Relaxed structures: Fm-3m Ag(100) on Fm-3m Rb2SnCl6(111)

15 cells of Ag(100) on 3 of Rb2SnCl6(111), with [035] along [1-21]; the film is strained by +4.2% and +0.2% in the plane and −2.8% along its normal. The learned potential PET-MAD placed the film on the substrate, for up to three pairs of terminations. DFT then relaxed up to 6 Å on each side of the interface, with the rest of the substrate held and the rest of the film rigid, and the same atoms of each slab alone.

The interface (Ag90Cl72Rb24Sn12), relaxed in r2SCAN+rVV10:
198
Lattice="0 12.2751 0 -10.6306 -6.1376 0 0 0 48" pbc="T T F"
Cl -8.894 -5.128 7.402
Cl -7.088 -2.009 7.4
Cl -8.83 1.005 7.407
Cl -5.35 1.01 7.402
Cl -1.743 1.005 7.407
Cl -3.544 4.129 7.4
Cl -5.286 7.142 7.407
Cl -1.807 7.147 7.402
Cl -0.001 10.267 7.4
Rb -3.544 -2.046 7.569
Rb -7.087 4.092 7.569
Rb 0 4.092 7.569
Sn -10.629 -6.138 8.781
Sn -7.085 0 8.781
Sn -3.542 6.137 8.781
Cl -8.804 -0.993 10.228
Cl -5.37 -0.992 10.231
Cl -7.09 1.983 10.231
Cl -0.003 1.983 10.231
Cl -8.913 5.146 10.231
Cl -5.26 5.145 10.228
Cl -1.826 5.146 10.231
Cl -3.546 8.121 10.231
Cl -1.716 11.283 10.228
Rb -7.087 -4.09 10.3
Rb -3.543 2.048 10.3
Rb 0 8.186 10.3
Cl -8.815 -3.094 13.21
Cl -5.359 -3.094 13.21
Rb -7.087 0 13.174
Rb 0 0 13.174
Cl -3.543 0.051 13.21
Cl -8.903 3.043 13.21
Cl -5.271 3.043 13.21
Cl -1.816 3.043 13.21
Rb -3.543 6.138 13.174
Cl -7.087 6.189 13.21
Cl 0 6.189 13.21
Cl -1.728 9.181 13.21
Sn -7.087 -4.092 14.62
Sn -3.543 2.046 14.62
Sn 0 8.183 14.62
Cl -8.815 -5.089 16.031
Cl -7.087 -2.097 16.031
Cl -8.903 1.048 16.031
Cl -5.271 1.048 16.031
Cl -1.816 1.048 16.031
Cl -3.543 4.041 16.031
Cl -5.359 7.186 16.031
Cl -1.728 7.186 16.031
Cl 0 10.178 16.031
Rb -3.543 -2.046 16.067
Rb -7.087 4.092 16.067
Rb 0 4.092 16.067
Rb -7.087 -4.092 18.96
Cl -8.903 -1.048 18.996
Cl -5.271 -1.048 18.996
Cl -1.816 -1.048 18.996
Rb -3.543 2.046 18.96
Cl -7.087 2.097 18.996
Cl 0 2.097 18.996
Cl -8.815 5.089 18.996
Cl -5.359 5.089 18.996
Cl -1.728 5.089 18.996
Cl -3.543 8.234 18.996
Rb 0 8.183 18.96
Sn -3.543 -2.046 20.407
Sn -7.087 4.092 20.407
Sn 0 4.092 20.407
Cl -8.903 -3.043 21.817
Cl -5.271 -3.043 21.817
Cl -3.543 -0.051 21.817
Cl -8.815 3.094 21.817
Cl -5.359 3.094 21.817
Cl -1.728 3.094 21.817
Cl -7.087 6.086 21.817
Cl 0 6.086 21.817
Cl -1.816 9.232 21.817
Rb -7.087 0 21.853
Rb 0 0 21.853
Rb -3.543 6.138 21.853
Rb -7.002 4.104 24.628
Cl -8.762 1.099 24.721
Rb -0.06 4.147 24.697
Cl -10.602 4.172 24.713
Rb -3.585 10.126 24.671
Cl -8.928 -5.127 24.793
Cl -5.297 0.838 24.838
Cl -1.711 0.955 24.812
Cl -7.24 -2.048 24.86
Cl -1.765 7.126 24.933
Cl -3.585 4.007 25.035
Cl -5.334 7.148 24.993
Sn -10.607 6.099 26.207
Sn -7.151 -0.021 26.355
Sn -3.537 6.101 26.472
Rb -10.304 2.179 27.261
Rb -7.308 -3.925 27.424
Rb -3.586 1.526 27.404
Cl -8.823 5.096 27.575
Cl -1.66 11.125 27.623
Cl -0.018 1.923 27.69
Cl -5.123 -1.544 28.402
Cl -9.721 -0.811 28.375
Cl -6.522 2.299 28.815
Cl -5.775 5.891 28.829
Cl -2.666 4.094 28.947
Cl -2.247 7.775 28.959
Ag -1.005 5.444 30.646
Ag -9.61 -4.416 30.724
Ag -6.103 -2.348 30.724
Ag -8.853 -1.601 30.677
Ag -5.32 0.463 30.685
Ag -8.239 1.311 30.698
Ag -4.648 3.369 30.717
Ag -7.541 4.261 30.662
Ag -10.325 5.05 30.718
Ag -3.94 6.3 30.73
Ag -2.481 -0.278 30.758
Ag -1.731 2.457 30.753
Ag -6.861 7.155 30.802
Ag -0.363 8.362 30.787
Ag -3.305 9.269 30.761
Ag -7.849 -3.336 32.684
Ag -4.309 -1.294 32.707
Ag -7.141 -0.484 32.677
Ag -9.961 0.314 32.666
Ag -0.734 0.739 32.71
Ag -3.603 1.553 32.67
Ag -6.414 2.364 32.666
Ag -9.227 3.19 32.657
Ag -0.036 3.614 32.687
Ag -2.856 4.433 32.671
Ag -5.706 5.214 32.685
Ag -8.55 6.027 32.703
Ag -2.171 7.256 32.699
Ag -4.997 8.108 32.712
Ag -1.461 10.155 32.715
Ag -9.601 -4.379 34.684
Ag -6.074 -2.331 34.686
Ag -8.896 -1.518 34.678
Ag -2.521 -0.278 34.69
Ag -5.362 0.527 34.675
Ag -8.194 1.347 34.666
Ag -1.814 2.577 34.663
Ag -4.637 3.386 34.663
Ag -7.483 4.203 34.666
Ag -10.316 5.03 34.681
Ag -1.089 5.436 34.671
Ag -3.95 6.257 34.675
Ag -6.784 7.077 34.67
Ag -0.384 8.306 34.662
Ag -3.225 9.125 34.679
Ag -7.836 -3.358 36.648
Ag -4.292 -1.312 36.648
Ag -7.127 -0.494 36.648
Ag -9.962 0.325 36.648
Ag -0.749 0.734 36.648
Ag -3.584 1.552 36.648
Ag -6.418 2.371 36.648
Ag -9.253 3.189 36.648
Ag -0.04 3.598 36.648
Ag -2.875 4.416 36.648
Ag -5.71 5.235 36.648
Ag -8.544 6.053 36.648
Ag -2.166 7.281 36.648
Ag -5.001 8.099 36.648
Ag -1.457 10.145 36.648
Ag -9.609 -4.383 38.641
Ag -6.066 -2.337 38.641
Ag -8.901 -1.519 38.641
Ag -2.522 -0.291 38.641
Ag -5.357 0.527 38.641
Ag -8.192 1.346 38.641
Ag -1.814 2.573 38.641
Ag -4.648 3.392 38.641
Ag -7.483 4.21 38.641
Ag -10.318 5.028 38.641
Ag -1.105 5.437 38.641
Ag -3.94 6.256 38.641
Ag -6.774 7.074 38.641
Ag -0.396 8.302 38.641
Ag -3.231 9.12 38.641
Ag -7.839 -3.358 40.584
Ag -4.295 -1.312 40.584
Ag -7.13 -0.494 40.584
Ag -9.965 0.324 40.584
Ag -0.752 0.733 40.584
Ag -3.586 1.552 40.584
Ag -6.421 2.37 40.584
Ag -9.256 3.188 40.584
Ag -0.043 3.598 40.584
Ag -2.878 4.416 40.584
Ag -5.713 5.234 40.584
Ag -8.547 6.053 40.584
Ag -2.169 7.28 40.584
Ag -5.004 8.098 40.584
Ag -1.46 10.144 40.584

The strained slab of Fm-3m Ag(100) alone (Ag90), relaxed in r2SCAN+rVV10:
90
Lattice="0 12.2751 0 -10.6306 -6.1376 0 0 0 23.04" pbc="T T F"
Ag -9.609 -4.388 6.593
Ag -6.065 -2.342 6.593
Ag -8.9 -1.524 6.593
Ag -2.522 -0.296 6.593
Ag -5.357 0.522 6.593
Ag -8.191 1.341 6.593
Ag -1.813 2.568 6.593
Ag -4.648 3.386 6.593
Ag -7.483 4.205 6.593
Ag -10.318 5.023 6.593
Ag -1.104 5.432 6.593
Ag -3.939 6.251 6.593
Ag -6.774 7.069 6.593
Ag -0.396 8.296 6.593
Ag -3.23 9.115 6.593
Ag -7.836 -3.366 8.537
Ag -4.293 -1.32 8.537
Ag -7.127 -0.502 8.537
Ag -9.962 0.317 8.537
Ag -0.749 0.726 8.537
Ag -3.584 1.544 8.537
Ag -6.419 2.362 8.537
Ag -9.253 3.181 8.537
Ag -0.04 3.59 8.537
Ag -2.875 4.408 8.537
Ag -5.71 5.227 8.537
Ag -8.545 6.045 8.537
Ag -2.166 7.273 8.537
Ag -5.001 8.091 8.537
Ag -1.458 10.137 8.537
Ag -9.607 -4.389 10.529
Ag -6.063 -2.343 10.529
Ag -8.898 -1.525 10.529
Ag -2.52 -0.298 10.529
Ag -5.355 0.521 10.529
Ag -8.19 1.339 10.529
Ag -1.811 2.567 10.529
Ag -4.646 3.385 10.529
Ag -7.481 4.203 10.529
Ag -10.316 5.022 10.529
Ag -1.103 5.431 10.529
Ag -3.937 6.249 10.529
Ag -6.772 7.068 10.529
Ag -0.394 8.295 10.529
Ag -3.229 9.114 10.529
Ag -7.834 -3.366 12.511
Ag -4.291 -1.32 12.511
Ag -7.125 -0.502 12.511
Ag -9.96 0.316 12.511
Ag -0.747 0.726 12.511
Ag -3.582 1.544 12.511
Ag -6.417 2.362 12.511
Ag -9.252 3.181 12.511
Ag -0.038 3.59 12.511
Ag -2.873 4.408 12.511
Ag -5.708 5.227 12.511
Ag -8.543 6.045 12.511
Ag -2.165 7.272 12.511
Ag -4.999 8.091 12.511
Ag -1.456 10.137 12.511
Ag -9.608 -4.391 14.504
Ag -6.064 -2.345 14.504
Ag -8.899 -1.527 14.504
Ag -2.521 -0.299 14.504
Ag -5.356 0.519 14.504
Ag -8.19 1.337 14.504
Ag -1.812 2.565 14.504
Ag -4.647 3.383 14.504
Ag -7.482 4.202 14.504
Ag -10.316 5.02 14.504
Ag -1.103 5.429 14.504
Ag -3.938 6.248 14.504
Ag -6.773 7.066 14.504
Ag -0.395 8.293 14.504
Ag -3.229 9.112 14.504
Ag -7.837 -3.366 16.447
Ag -4.294 -1.321 16.447
Ag -7.128 -0.502 16.447
Ag -9.963 0.316 16.447
Ag -0.75 0.725 16.447
Ag -3.585 1.544 16.447
Ag -6.42 2.362 16.447
Ag -9.255 3.18 16.447
Ag -0.041 3.589 16.447
Ag -2.876 4.408 16.447
Ag -5.711 5.226 16.447
Ag -8.546 6.044 16.447
Ag -2.167 7.272 16.447
Ag -5.002 8.09 16.447
Ag -1.459 10.136 16.447
